Relaxed crystal structures

BaInF5 (P212121), relaxed in r2SCAN:
{"group": "P2_12_12_1", "cell": {"a": 4.69, "b": 5.471, "c": 15.545}, "sites": [["Ba", "4a", 0.2477, 0.0036, 0.3264], ["In", "4a", 0.1957, -0.0051, 0.0708], ["F", "4a", 0.9584, 0.3418, 0.021], ["F", "4a", -0.0266, 0.8248, -0.0299], ["F", "4a", 0.7947, -0.0067, 0.1353], ["F", "4a", 0.2548, 0.7565, 0.1788], ["F", "4a", 0.2743, 0.2481, 0.1698]]}
